Relaxed point defects in Pb15TiO17 (Pmm2)

Each is one defect in a periodic cell, named by the atoms that it adds and removes. Nearby atoms may have rearranged, and its site needn't be the most stable one. Unless it was free, the lattice is the bulk crystal's, which may come from another functional.

One Pb vacancy (O68Pb59Ti4, charge -2), loosely relaxed in r2SCAN+rVV10:
131
Lattice="-7.6477 0 4.8946 7.6477 0 4.8946 0 32.8817 0" pbc="T T T"
Pb 0.007 4.153 0.035
Pb 0.01 8.332 0.041
Pb -0.004 24.545 0.022
Pb -0.004 28.715 0.022
Pb -0.002 32.878 0.019
Pb 0 12.54 0.052
O -0.099 16.564 1.311
Pb 1.914 18.151 2.443
Pb -1.889 18.293 2.406
Pb -1.912 2.082 2.55
Pb -1.823 14.581 2.506
Pb 1.91 22.457 2.543
Pb 1.909 2.086 2.554
Pb -1.927 6.248 2.571
Pb 1.914 6.264 2.572
Pb -1.93 10.424 2.577
Pb 1.913 10.428 2.58
Pb -1.907 22.458 2.563
Pb -1.91 26.629 2.56
Pb 1.911 26.636 2.56
Pb -1.909 30.797 2.553
Pb 1.913 30.796 2.553
O 1.913 4.137 3.648
O 1.911 20.416 3.562
O -1.907 24.593 3.647
O 1.913 24.605 3.643
O -1.911 28.737 3.644
O -1.908 32.873 3.643
O 1.911 32.874 3.642
O -1.917 4.125 3.653
O -1.941 8.267 3.658
O 1.913 8.272 3.678
O 1.915 12.341 3.683
O -1.916 12.426 3.66
O -1.913 20.463 3.655
O 1.911 28.739 3.65
O -3.823 2.053 3.824
O -0.001 2.062 3.829
O 3.82 2.063 3.828
O -3.84 6.188 3.846
O -0.011 6.206 3.832
O 3.837 6.204 3.833
O -0.036 10.319 3.822
O 3.86 10.318 3.825
O -3.853 18.335 3.829
O -0.024 18.29 3.828
O 3.852 18.292 3.824
O -3.826 22.529 3.825
O 0.014 22.522 3.824
O 3.809 22.522 3.82
O -3.821 26.667 3.832
O -0.002 26.67 3.833
O 3.823 26.669 3.833
O -3.822 30.804 3.825
O 0.001 30.805 3.826
O 3.822 30.806 3.827
O -3.837 10.375 3.884
O -3.8 14.613 3.87
O -5.734 16.462 3.897
O -1.922 16.521 3.869
O 5.749 16.525 3.868
O -0.168 14.623 4.093
O 4 14.624 4.098
O 1.913 16.531 4.142
Ti -3.793 16.483 4.469
Ti 0.045 16.411 4.565
Ti 3.782 16.413 4.564
Pb 0.001 -0.002 4.917
Pb 3.822 -0.001 4.917
Pb -3.831 4.153 4.922
Pb -0.001 4.169 4.918
Pb 3.826 4.167 4.92
Pb -3.833 8.331 4.935
Pb -0.01 8.339 4.927
Pb 3.834 8.338 4.929
Pb 0.054 12.517 4.901
Pb 3.775 12.517 4.903
Pb 0.021 20.341 4.867
Pb 3.804 20.34 4.861
Pb -7.634 20.376 4.894
Pb -3.838 20.374 4.892
Pb -3.822 24.546 4.918
Pb 0.005 24.542 4.912
Pb 3.818 24.542 4.916
Pb -3.823 28.716 4.917
Pb -0.003 28.717 4.92
Pb 3.824 28.717 4.917
Pb -3.824 32.878 4.914
Pb -3.824 12.542 4.953
O -3.719 16.561 6.207
O -0.016 16.508 6.329
O 3.849 16.517 6.327
Pb -1.933 18.295 7.296
Pb 1.916 18.294 7.298
Pb 1.915 2.074 7.444
Pb -1.999 14.581 7.401
Pb 1.914 14.59 7.376
Pb 1.912 22.479 7.445
Pb -1.916 30.796 7.446
Pb -1.912 2.081 7.451
Pb -1.895 6.248 7.46
Pb 1.912 6.246 7.459
Pb -1.889 10.422 7.481
Pb 1.913 10.435 7.489
Pb -1.915 22.458 7.454
Pb -1.916 26.629 7.453
Pb 1.912 26.632 7.455
Pb 1.911 30.794 7.453
O -1.904 4.126 8.549
O 1.91 4.114 8.538
O 1.913 8.277 8.547
O -1.908 20.463 8.546
O 1.912 20.47 8.502
O -1.918 24.592 8.54
O -1.914 28.736 8.537
O 1.911 28.734 8.544
O -1.916 32.872 8.537
O 1.912 32.868 8.539
O -1.882 8.263 8.555
O -1.907 12.426 8.551
O 1.913 12.475 8.559
O 1.912 24.605 8.551
O 0.001 2.054 8.719
O 0.014 6.188 8.742
O 0.033 18.336 8.722
O 0.001 22.53 8.718
O -0.005 26.666 8.725
O -0.005 30.803 8.719
O 0.018 10.374 8.78
O -0.021 14.614 8.762
Ti -0.03 16.484 9.362

One Pb vacancy (O68Pb59Ti4, charge -1, atomic moments summing to 0.9 μB), loosely relaxed in r2SCAN+rVV10:
131
Lattice="-7.6477 0 4.8946 7.6477 0 4.8946 0 32.8817 0" pbc="T T T"
Pb 0.005 4.153 0.026
Pb 0.01 8.331 0.043
Pb -0.005 24.547 0.021
Pb -0.003 28.714 0.021
Pb -0.001 32.876 0.02
Pb -0.006 12.542 0.066
O -0.11 16.55 1.319
Pb -1.891 18.302 2.413
Pb -1.831 14.587 2.506
Pb 1.913 18.159 2.46
Pb 1.91 22.454 2.547
Pb -1.91 30.793 2.544
Pb 1.911 30.795 2.545
Pb -1.911 2.082 2.561
Pb 1.913 2.083 2.555
Pb -1.923 6.249 2.564
Pb 1.913 6.263 2.576
Pb -1.942 10.423 2.589
Pb 1.916 10.421 2.585
Pb -1.908 22.455 2.567
Pb -1.911 26.626 2.553
Pb 1.911 26.636 2.552
O -1.915 4.149 3.649
O 1.912 4.156 3.645
O 1.912 20.389 3.567
O -1.906 24.569 3.642
O 1.911 24.582 3.63
O -1.91 28.726 3.638
O 1.911 28.73 3.643
O -1.911 32.874 3.636
O 1.913 32.876 3.636
O -1.94 8.295 3.656
O 1.913 8.309 3.676
O 1.912 12.347 3.682
O -1.91 12.442 3.663
O -5.737 12.495 3.697
O -1.914 20.44 3.663
O -3.826 2.065 3.826
O 0.002 2.075 3.831
O 3.822 2.075 3.831
O -3.836 6.217 3.848
O -0.01 6.234 3.84
O 3.834 6.234 3.841
O -0.036 10.351 3.815
O 3.865 10.35 3.819
O -3.855 18.322 3.833
O -0.025 18.278 3.826
O 3.853 18.279 3.823
O -3.827 22.504 3.829
O 0.015 22.493 3.826
O 3.808 22.491 3.823
O -3.82 26.651 3.832
O -0.001 26.652 3.831
O 3.822 26.653 3.831
O -3.822 30.801 3.822
O 0 30.802 3.825
O 3.822 30.803 3.825
O -3.841 10.403 3.889
O -3.799 14.608 3.867
O -5.734 16.448 3.903
O -1.924 16.514 3.87
O 5.751 16.516 3.869
O -0.168 14.619 4.073
O 3.999 14.618 4.075
O 1.914 16.518 4.144
Ti -3.791 16.479 4.477
Ti 0.047 16.408 4.559
Ti 3.781 16.409 4.557
Pb 0 -0.002 4.911
Pb 3.824 -0.002 4.914
Pb -3.829 4.153 4.921
Pb -0.002 4.165 4.92
Pb 3.825 4.165 4.921
Pb -3.832 8.333 4.935
Pb -0.014 8.343 4.925
Pb 3.837 8.342 4.929
Pb 0.049 12.525 4.886
Pb 3.774 12.525 4.884
Pb 0.021 20.346 4.867
Pb 3.803 20.345 4.868
Pb -7.636 20.382 4.894
Pb -3.837 20.382 4.897
Pb -3.821 24.548 4.915
Pb 0.007 24.54 4.91
Pb 3.815 24.54 4.907
Pb -3.822 28.716 4.916
Pb -0.001 28.715 4.92
Pb 3.823 28.715 4.918
Pb -3.823 32.876 4.916
Pb -3.818 12.54 4.958
O -3.707 16.549 6.215
O -0.016 16.492 6.326
O 3.849 16.497 6.323
Pb -1.927 18.302 7.308
Pb 1.914 18.298 7.314
Pb -1.913 2.081 7.45
Pb 1.91 2.076 7.443
Pb -1.988 14.588 7.401
Pb 1.914 14.581 7.39
Pb 1.912 22.475 7.448
Pb -1.915 26.625 7.449
Pb -1.913 30.795 7.44
Pb 1.913 30.792 7.439
Pb -1.899 6.25 7.464
Pb 1.913 6.247 7.46
Pb -1.88 10.421 7.481
Pb 1.913 10.448 7.505
Pb -1.914 22.455 7.458
Pb 1.913 26.629 7.453
O -1.908 4.147 8.543
O 1.912 4.136 8.534
O 1.912 8.311 8.544
O 1.912 20.444 8.51
O -1.919 24.566 8.535
O 1.911 24.581 8.546
O -1.914 28.726 8.532
O 1.912 28.726 8.538
O -1.913 32.875 8.531
O 1.912 32.872 8.532
O -1.883 8.296 8.555
O -1.913 12.441 8.556
O -1.911 20.44 8.555
O -0.001 2.065 8.721
O 0.014 6.217 8.744
O 0.036 18.322 8.727
O 0.002 22.504 8.723
O -0.005 26.65 8.724
O -0.002 30.801 8.717
O 0.017 10.403 8.785
O -0.023 14.608 8.761
Ti -0.03 16.48 9.369

One interstitial O atom (O69Pb60Ti4, charge -2), loosely relaxed in r2SCAN+rVV10:
133
Lattice="-7.6477 0 4.8946 7.6477 0 4.8946 0 32.8817 0" pbc="T T T"
Pb -0.012 4.133 0.02
Pb 0.022 8.291 0.034
Pb -0.008 24.57 0.026
Pb 0 28.722 0.022
Pb -0.003 32.869 0.019
O -0.014 16.6 1.387
Pb -1.853 14.636 2.444
Pb 1.895 18.262 2.414
Pb -1.915 18.36 2.445
Pb 1.91 2.061 2.537
Pb -1.906 6.19 2.546
Pb -1.859 10.344 2.481
Pb 1.902 22.495 2.535
Pb -1.911 30.794 2.549
Pb 1.913 30.792 2.544
Pb -1.916 2.06 2.554
Pb 1.905 6.252 2.552
Pb 2.051 14.361 2.589
Pb -1.91 22.492 2.577
Pb -1.91 26.642 2.554
Pb 1.913 26.65 2.551
Pb 1.968 10.51 2.682
O -1.85 12.459 3.426
O 1.913 4.095 3.625
O -1.907 8.211 3.607
O 1.911 20.476 3.597
O 1.915 24.613 3.64
O -1.91 28.73 3.647
O 1.914 28.733 3.649
O 1.914 32.849 3.64
O -1.911 4.085 3.659
O 1.903 8.234 3.695
O 5.747 8.233 3.695
O -3.825 10.273 3.673
O -5.736 20.497 3.676
O -1.91 20.498 3.676
O -1.907 24.609 3.66
O -1.911 32.851 3.65
O -3.822 2.029 3.835
O 0.004 2.028 3.816
O 3.825 2.027 3.804
O -3.823 6.159 3.822
O -0.002 6.151 3.822
O 3.825 6.156 3.806
O -3.823 14.694 3.793
O -0.002 18.355 3.831
O 3.826 18.365 3.815
O -3.824 22.55 3.84
O 0.011 22.546 3.831
O 3.824 22.549 3.79
O -3.823 26.668 3.826
O 0.002 26.673 3.824
O 3.824 26.673 3.824
O -3.823 30.792 3.821
O 0.001 30.791 3.82
O 3.824 30.792 3.818
O -0.081 10.321 3.91
O 1.665 12.448 3.895
O 5.983 12.447 3.914
O -5.73 16.555 3.913
O -1.915 16.551 3.91
O -3.82 18.377 3.887
O 3.823 10.27 4.019
O -0.079 14.66 3.999
O 1.912 16.542 3.998
O 5.738 16.543 4
O 3.824 14.736 4.082
Ti -3.822 16.497 4.49
Ti 0.018 16.491 4.529
Ti 3.826 16.573 4.577
Pb -3.828 12.462 4.737
Pb -3.822 4.14 4.929
Pb 0.012 4.135 4.914
Pb 3.825 4.132 4.894
Pb -3.824 8.315 4.86
Pb -0.023 8.292 4.929
Pb 3.82 12.469 4.88
Pb -3.823 20.423 4.938
Pb 0.024 20.4 4.892
Pb 3.825 20.418 4.857
Pb 7.623 20.401 4.893
Pb -3.823 24.574 4.928
Pb 0.01 24.571 4.919
Pb 3.824 24.565 4.909
Pb -3.823 28.721 4.917
Pb 0.002 28.722 4.92
Pb 3.824 28.723 4.922
Pb -3.823 32.866 4.926
Pb 0.005 32.869 4.915
Pb 3.826 32.872 4.911
Pb 3.825 8.233 4.969
Pb -7.428 12.465 4.976
Pb -0.213 12.466 4.973
O -3.819 16.464 6.241
O 0.019 16.599 6.279
O 3.829 16.671 6.329
O -3.813 12.594 7.34
Pb 1.855 14.64 7.338
Pb -1.891 18.259 7.307
Pb 1.92 18.36 7.342
Pb -1.908 2.061 7.429
Pb 1.92 2.061 7.449
Pb 1.908 6.19 7.44
Pb -1.903 6.251 7.443
Pb 1.858 10.339 7.376
Pb -1.899 22.496 7.428
Pb -1.911 26.649 7.445
Pb 1.914 26.642 7.449
Pb -1.911 30.793 7.439
Pb 1.914 30.794 7.443
Pb -2.046 14.354 7.491
Pb 1.913 22.491 7.468
Pb -1.967 10.517 7.582
O 1.84 12.46 8.303
O -1.911 4.095 8.519
O 1.908 8.207 8.503
O -1.91 20.478 8.491
O -1.913 24.612 8.536
O -1.912 28.733 8.542
O 1.913 28.73 8.54
O -1.911 32.85 8.533
O 1.915 32.851 8.544
O 1.914 4.085 8.555
O 1.909 24.608 8.554
O -0.002 2.028 8.708
O 0.001 6.149 8.717
O 0.004 18.356 8.724
O -0.009 22.546 8.724
O -0.001 26.671 8.717
O 0.001 30.791 8.713
O 0.086 10.32 8.811
O 0.087 14.662 8.9
Ti -0.015 16.492 9.425

One interstitial O atom (O69Pb60Ti4, charge -1, atomic moments summing to 0.9 μB), loosely relaxed in r2SCAN+rVV10:
133
Lattice="-7.6477 0 4.8946 7.6477 0 4.8946 0 32.8817 0" pbc="T T T"
Pb -0.014 4.15 0.027
Pb -0.02 8.314 0.042
Pb -0.007 24.567 0.02
Pb 0 28.723 0.013
Pb 0.001 32.876 0.013
Pb 0.102 12.479 0.081
O -0.044 16.524 1.386
Pb -1.831 14.653 2.437
Pb 1.906 18.272 2.443
Pb 1.909 2.074 2.544
Pb -1.834 10.331 2.535
Pb 2.034 14.399 2.525
Pb -1.911 18.347 2.472
Pb -1.91 26.639 2.549
Pb 1.912 26.645 2.546
Pb -1.912 30.797 2.543
Pb 1.911 30.798 2.542
Pb -1.913 2.079 2.561
Pb -1.905 6.227 2.579
Pb 1.921 6.258 2.57
Pb -1.909 22.482 2.577
Pb 1.907 22.485 2.553
Pb 1.997 10.523 2.657
O -1.834 12.458 3.501
O 1.916 4.127 3.635
O 1.916 20.434 3.612
O 1.914 24.59 3.637
O -1.911 28.724 3.634
O 1.911 28.728 3.636
O -1.913 32.867 3.635
O 1.91 32.865 3.634
O -1.91 4.134 3.661
O -1.892 8.272 3.665
O 1.939 8.291 3.675
O 5.711 8.288 3.674
O -3.826 10.316 3.727
O -5.737 20.454 3.68
O -1.908 20.455 3.679
O -1.909 24.584 3.651
O -3.824 2.065 3.835
O 0.002 2.058 3.827
O 3.824 2.054 3.814
O 0.015 6.206 3.842
O 3.825 6.19 3.845
O -3.823 14.662 3.788
O 3.825 18.31 3.844
O -3.822 22.516 3.844
O 0.01 22.513 3.841
O 3.824 22.515 3.814
O -3.823 26.653 3.823
O 0.001 26.658 3.822
O 3.824 26.658 3.821
O -3.824 30.798 3.818
O -0.002 30.796 3.817
O 3.824 30.798 3.815
O -3.824 6.217 3.855
O -0.011 10.376 3.898
O 1.852 12.477 3.881
O 5.804 12.476 3.889
O -5.735 16.504 3.932
O -1.908 16.5 3.93
O -3.82 18.327 3.907
O 0.009 18.311 3.85
O 3.827 10.403 4.027
O -0.041 14.624 3.962
O 3.826 14.62 4.013
O 1.925 16.478 3.973
O 5.727 16.48 3.976
Ti -3.822 16.468 4.508
Ti 0.03 16.456 4.528
Pb -3.829 12.486 4.618
Ti 3.827 16.491 4.551
Pb 3.824 4.142 4.914
Pb -3.824 4.154 4.934
Pb 0.013 4.151 4.919
Pb -3.823 8.322 4.919
Pb 0.02 8.318 4.938
Pb -3.823 20.422 4.942
Pb 0.024 20.398 4.905
Pb 3.824 20.404 4.879
Pb 7.625 20.398 4.905
Pb -3.824 24.57 4.923
Pb 0.007 24.569 4.915
Pb 3.824 24.564 4.906
Pb -3.823 28.723 4.907
Pb 0 28.722 4.912
Pb 3.823 28.723 4.907
Pb -3.824 32.876 4.912
Pb 0 32.875 4.908
Pb 3.824 32.877 4.904
Pb 3.825 8.283 4.96
Pb -0.097 12.478 4.972
Pb 3.825 12.486 5.081
O -3.818 16.405 6.257
O 0.053 16.523 6.278
O 3.829 16.557 6.3
O -3.804 12.628 6.794
Pb 1.832 14.658 7.33
Pb -1.901 18.271 7.339
Pb -1.908 2.073 7.439
Pb 1.833 10.326 7.427
Pb -2.029 14.395 7.421
Pb 1.916 18.348 7.369
Pb -1.906 22.484 7.448
Pb -1.911 26.644 7.442
Pb 1.912 26.639 7.446
Pb -1.91 30.799 7.437
Pb 1.913 30.799 7.438
Pb 1.915 2.081 7.452
Pb 1.906 6.227 7.471
Pb -1.919 6.258 7.459
Pb 1.911 22.481 7.476
Pb -1.99 10.526 7.551
O 1.824 12.459 8.379
O -1.915 4.126 8.529
O -1.914 20.434 8.507
O -1.913 24.588 8.532
O 1.91 24.583 8.545
O -1.911 28.728 8.529
O 1.913 28.725 8.528
O -1.909 32.866 8.528
O 1.914 32.87 8.528
O 1.91 4.135 8.556
O 1.894 8.267 8.561
O 0 2.059 8.719
O -0.016 6.203 8.735
O -0.004 18.312 8.745
O -0.011 22.511 8.735
O -0.001 26.657 8.717
O 0.002 30.798 8.711
O 0.016 10.371 8.801
O 0.05 14.627 8.864
Ti -0.026 16.456 9.425

One interstitial Pb atom (O68Pb61Ti4, charge +2), loosely relaxed in r2SCAN+rVV10:
133
Lattice="-7.6477 0 4.8946 7.6477 0 4.8946 0 32.8817 0" pbc="T T T"
Pb -0.016 4.061 0.03
Pb -0.002 20.599 0.044
Pb -0.011 24.684 0.028
Pb -0.003 28.772 0.023
Pb -0.005 32.862 0.024
Pb 0.012 8.122 0.12
Pb 0.259 12.227 0.339
O 0.211 16.614 1.573
Pb -1.919 14.511 2.136
Pb -1.919 18.585 2.27
Pb 2.088 18.523 2.406
Pb 1.904 2.033 2.546
Pb -1.92 10.194 2.457
Pb 2.08 14.474 2.535
Pb -1.915 22.625 2.539
Pb 1.93 22.616 2.546
Pb 1.905 26.719 2.547
Pb -1.914 30.818 2.541
Pb 1.903 30.817 2.536
Pb -1.914 2.031 2.556
Pb -1.918 6.108 2.565
Pb 1.916 6.13 2.578
Pb 2.004 10.203 2.602
Pb -1.916 26.715 2.553
O -1.922 12.435 3.381
O -1.918 16.5 3.502
O -1.921 8.228 3.627
O 1.928 12.396 3.617
O -3.837 14.626 3.574
O 0.003 14.624 3.567
O -3.881 18.454 3.612
O 0.052 18.458 3.6
O -1.918 20.492 3.58
O 1.969 20.489 3.634
O 1.913 24.622 3.646
O -1.913 28.75 3.649
O 1.901 28.753 3.646
O 1.908 32.875 3.645
O -1.915 4.107 3.673
O 1.913 4.117 3.665
O -5.749 8.221 3.709
O 1.917 8.225 3.714
O 5.733 8.286 3.742
O -3.836 10.303 3.749
O -0.003 10.299 3.737
O -1.915 24.613 3.658
O -1.914 32.875 3.655
O 3.822 2.049 3.813
O -3.831 2.055 3.826
O 0 2.056 3.831
O -3.831 6.177 3.843
O -0.006 6.181 3.843
O -5.834 16.515 3.829
O 2.002 16.515 3.816
O -3.843 22.54 3.802
O 0.01 22.539 3.803
O 3.839 22.579 3.834
O -3.826 26.683 3.832
O -0.005 26.683 3.831
O 3.817 26.698 3.815
O -3.825 30.814 3.82
O -0.005 30.813 3.822
O 3.816 30.812 3.812
O 3.834 6.174 3.851
O 3.773 10.313 4.043
Ti -3.93 16.603 4.007
Ti 0.099 16.606 3.992
O 3.865 18.305 4.001
O 3.701 14.588 4.339
O 5.727 16.398 4.34
O 5.732 12.296 4.411
Pb -3.794 12.323 4.733
Pb -0.043 12.314 4.725
Ti 3.776 16.518 4.731
Pb -3.821 20.521 4.845
Pb -0.013 20.519 4.843
Pb -3.834 4.076 4.936
Pb -0.001 4.077 4.94
Pb 3.831 4.062 4.929
Pb -3.802 8.195 4.926
Pb -0.036 8.2 4.923
Pb 3.816 20.599 4.939
Pb -3.834 24.655 4.92
Pb 0.003 24.655 4.918
Pb 3.826 24.684 4.921
Pb -3.827 28.771 4.928
Pb -0.003 28.769 4.932
Pb 3.817 28.772 4.921
Pb -3.832 32.864 4.927
Pb 0 32.863 4.928
Pb 3.822 32.861 4.919
Pb 3.804 8.128 5.015
Pb 3.551 12.224 5.229
Pb -1.906 14.974 5.388
O -3.612 16.468 5.762
O -0.21 16.478 5.75
O 3.598 16.615 6.469
Pb 1.733 18.518 7.305
Pb -1.918 2.026 7.426
Pb 1.912 2.031 7.437
Pb 1.737 14.481 7.43
Pb -1.916 22.615 7.44
Pb 1.885 22.615 7.44
Pb -1.913 26.723 7.436
Pb 1.913 26.718 7.44
Pb -1.916 30.813 7.43
Pb 1.912 30.815 7.435
Pb 1.899 6.128 7.47
Pb -1.918 6.16 7.465
Pb 1.812 10.205 7.5
Pb -1.919 18.41 7.522
Pb -1.912 10.362 7.752
Pb -1.926 14.224 8.268
O -1.917 4.116 8.525
O 1.882 12.4 8.513
O -1.917 20.478 8.549
O 1.847 20.49 8.528
O -1.916 24.638 8.534
O 1.903 24.622 8.543
O -1.917 28.754 8.542
O 1.915 28.751 8.541
O -1.916 32.87 8.534
O 1.909 32.875 8.537
O 1.902 4.114 8.554
O -0.009 2.049 8.703
O -0.021 6.17 8.74
O -0.025 22.579 8.729
O 0 26.697 8.71
O -0.002 30.812 8.707
O 0.047 10.309 8.949
O -0.054 18.304 8.891
O 0.104 14.591 9.224
Ti 0.033 16.517 9.624

One interstitial Pb atom (O68Pb61Ti4, charge +1, atomic moments summing to 0.4 μB), loosely relaxed in r2SCAN+rVV10:
133
Lattice="-7.6477 0 4.8946 7.6477 0 4.8946 0 32.8817 0" pbc="T T T"
Pb -0.015 4.086 0.031
Pb -0.002 20.561 0.004
Pb -0.01 24.664 0.006
Pb -0.003 28.769 0.019
Pb -0.005 32.874 0.02
Pb 0.009 8.144 0.133
Pb 0.236 12.195 0.379
O 0.204 16.639 1.556
Pb -1.915 14.481 2.165
Pb -1.921 18.554 2.244
Pb 2.08 18.488 2.378
Pb 1.903 2.05 2.55
Pb -1.924 10.234 2.493
Pb -1.914 22.608 2.509
Pb 1.928 22.595 2.527
Pb -1.917 26.706 2.547
Pb 1.904 26.711 2.542
Pb -1.914 30.823 2.543
Pb 1.904 30.822 2.539
Pb -1.914 2.049 2.562
Pb -1.92 6.136 2.576
Pb 1.909 6.156 2.583
Pb 1.974 10.217 2.606
Pb 2.085 14.446 2.553
O -1.919 12.443 3.467
O -1.916 16.503 3.496
O -1.918 20.499 3.547
O -1.92 8.229 3.648
O -3.832 14.636 3.605
O 0.003 14.641 3.601
O -3.878 18.465 3.59
O 0.047 18.469 3.575
O 1.966 20.491 3.602
O -1.916 24.611 3.639
O 1.912 24.621 3.63
O -1.915 28.75 3.645
O 1.903 28.753 3.642
O 1.908 32.876 3.647
O -1.916 4.105 3.677
O 1.913 4.118 3.665
O -5.739 8.217 3.73
O 1.906 8.222 3.727
O 5.736 8.278 3.738
O 1.926 12.384 3.666
O -1.914 32.877 3.655
O -3.833 2.056 3.827
O 0.001 2.056 3.833
O 3.821 2.052 3.816
O 3.832 6.174 3.849
O -3.829 10.303 3.83
O -0.011 10.299 3.815
O -5.831 16.521 3.817
O 2.001 16.526 3.807
O -3.842 22.543 3.773
O 0.008 22.539 3.78
O 3.838 22.578 3.812
O -3.829 26.68 3.823
O -0.007 26.683 3.823
O 3.818 26.699 3.805
O -3.824 30.815 3.823
O -0.006 30.816 3.823
O 3.816 30.814 3.815
O -3.828 6.173 3.855
O -0.009 6.177 3.854
O 3.773 10.297 4.025
Ti -3.921 16.603 4.013
Ti 0.092 16.609 4
O 3.862 18.315 3.969
O 5.725 16.418 4.299
O 5.73 12.269 4.415
O 3.703 14.598 4.373
Ti 3.779 16.517 4.72
Pb -3.803 12.322 4.822
Pb -0.033 12.308 4.816
Pb -3.823 20.497 4.811
Pb -0.013 20.491 4.809
Pb -3.834 4.096 4.941
Pb -0.002 4.098 4.94
Pb 3.83 4.087 4.929
Pb 3.815 20.563 4.902
Pb -3.835 24.633 4.902
Pb 0.001 24.635 4.901
Pb 3.824 24.666 4.903
Pb -3.828 28.764 4.922
Pb -0.003 28.764 4.923
Pb 3.819 28.767 4.915
Pb -3.832 32.876 4.924
Pb -0.001 32.874 4.93
Pb 3.822 32.875 4.92
Pb -3.8 8.212 4.957
Pb -0.037 8.216 4.955
Pb 3.806 8.153 5.021
Pb 3.573 12.179 5.275
Pb -1.902 14.949 5.413
O -3.602 16.518 5.764
O -0.22 16.533 5.754
O 3.611 16.643 6.457
Pb 1.74 18.483 7.272
Pb -1.919 2.043 7.432
Pb 1.912 2.048 7.441
Pb 1.735 14.45 7.441
Pb -1.916 22.592 7.423
Pb 1.882 22.597 7.422
Pb -1.913 26.716 7.426
Pb 1.913 26.711 7.427
Pb -1.917 30.819 7.432
Pb 1.912 30.82 7.44
Pb -1.916 6.18 7.465
Pb 1.906 6.157 7.475
Pb 1.84 10.218 7.513
Pb -1.919 18.381 7.484
Pb -1.907 10.355 7.731
Pb -1.933 14.203 8.273
O -1.917 4.117 8.528
O -1.918 20.481 8.516
O 1.85 20.492 8.492
O -1.916 24.638 8.518
O 1.903 24.623 8.524
O -1.916 28.754 8.537
O 1.915 28.75 8.537
O -1.917 32.871 8.536
O 1.909 32.876 8.538
O 1.903 4.116 8.555
O 1.889 12.393 8.562
O -0.008 2.051 8.705
O -0.017 6.17 8.74
O -0.025 22.576 8.708
O 0 26.699 8.701
O -0.004 30.814 8.707
O 0.05 10.295 8.943
O -0.05 18.31 8.854
O 0.097 14.599 9.243
Ti 0.032 16.513 9.609

O in place of one Ti atom (O69Pb60Ti3, charge -2), loosely relaxed in r2SCAN+rVV10:
132
Lattice="-7.6477 0 4.8946 7.6477 0 4.8946 0 32.8817 0" pbc="T T T"
Pb 0.001 -0.003 0.019
Pb 0.002 4.156 0.045
Pb 0.003 24.587 0.009
Pb 0.002 28.74 0.015
Pb 0.001 8.323 0.091
Pb 0.002 12.493 0.077
O 0.009 16.453 1.278
Pb 1.882 18.368 2.41
Pb -1.869 18.321 2.454
Pb -1.949 22.456 2.529
Pb 1.957 22.458 2.534
Pb -1.903 26.639 2.535
Pb 1.909 26.639 2.531
Pb -1.908 30.811 2.54
Pb 1.912 30.811 2.54
Pb -1.912 2.084 2.554
Pb 1.914 2.085 2.553
Pb -1.92 6.24 2.58
Pb 1.919 6.243 2.584
Pb -1.892 10.441 2.641
Pb 1.904 10.429 2.649
Pb -1.833 14.7 2.61
Pb 1.866 14.706 2.551
O 0.018 18.662 3.538
O -1.909 0.009 3.64
O 1.913 0.01 3.639
O -1.917 24.603 3.622
O 1.926 24.599 3.621
O -1.902 28.757 3.623
O 1.907 28.757 3.62
O -5.734 4.135 3.67
O -1.914 4.127 3.663
O 1.913 4.13 3.661
O -5.715 8.268 3.726
O -1.907 8.263 3.685
O 1.903 8.252 3.704
O 5.717 8.265 3.729
O -5.75 12.378 3.691
O 2.161 16.567 3.662
O -2.048 20.497 3.653
O 2.054 20.51 3.677
O -3.824 2.069 3.827
O 0.001 2.071 3.824
O 3.827 2.07 3.824
O -0.005 6.185 3.842
O -1.831 12.442 3.779
O 1.849 12.419 3.776
O 5.72 12.356 3.757
O -5.778 16.365 3.804
O 5.749 16.356 3.811
O -2.129 16.54 3.786
O 0 22.505 3.759
O -3.896 22.586 3.78
O 3.908 22.587 3.782
O -3.82 26.698 3.792
O 0.004 26.675 3.816
O 3.822 26.697 3.792
O -3.814 30.826 3.816
O 0.002 30.829 3.811
O 3.818 30.826 3.814
O -3.816 6.197 3.875
O 3.82 6.195 3.87
O -0.001 10.304 3.936
O 3.788 10.338 3.927
O -3.795 10.358 3.897
O -3.836 14.536 3.854
O 3.791 14.542 3.921
O -4.01 18.323 3.93
O 4.011 18.341 3.909
O -0.055 14.643 4.277
Ti -3.865 16.418 4.467
Ti 3.846 16.451 4.465
Pb 0.001 20.378 4.848
Pb -3.819 0.001 4.914
Pb 0.002 0.002 4.91
Pb 3.823 0.001 4.91
Pb -3.819 4.148 4.943
Pb 0 4.148 4.932
Pb 3.821 4.148 4.937
Pb -3.845 12.525 4.949
Pb -3.912 20.412 4.886
Pb 3.932 20.41 4.882
Pb 0.003 24.528 4.88
Pb -3.842 24.575 4.884
Pb 3.848 24.575 4.891
Pb -3.815 28.726 4.9
Pb 0.003 28.726 4.896
Pb 3.817 28.727 4.898
Pb -3.802 8.322 4.979
Pb -0.006 8.271 4.979
Pb 3.804 8.307 4.993
Pb 3.812 12.517 4.999
O 0.234 15.923 5.045
Pb 0.01 12.366 5.099
O -3.78 16.257 6.223
O 3.689 16.387 6.224
O -0.098 15.815 6.426
Pb -1.987 14.483 7.294
Pb 1.901 14.532 7.261
Pb -1.927 18.268 7.277
Pb 1.946 18.282 7.292
Pb -1.876 22.523 7.38
Pb 1.882 22.516 7.386
Pb -1.901 26.672 7.421
Pb 1.906 26.671 7.422
Pb -1.914 30.809 7.437
Pb 1.918 30.811 7.436
Pb -1.906 2.086 7.455
Pb 1.912 2.086 7.456
Pb -1.914 6.251 7.498
Pb 1.919 6.251 7.499
Pb -1.938 10.391 7.537
Pb 1.922 10.386 7.515
O -1.86 20.468 8.379
O 1.867 20.47 8.41
O -1.911 0.004 8.537
O 1.916 0.004 8.539
O -1.881 24.666 8.512
O 1.886 24.66 8.506
O -1.916 28.769 8.535
O 1.921 28.771 8.534
O -1.907 4.135 8.563
O 0.002 2.069 8.731
O -0.017 18.237 8.655
O -0.001 22.571 8.708
O 0.003 26.728 8.704
O 0.002 30.826 8.7
O 0.002 6.212 8.765
O -0.001 10.311 8.768
O -0.022 14.506 8.79
Ti -0.012 16.372 9.326
Pb -0.008 20.362 9.695
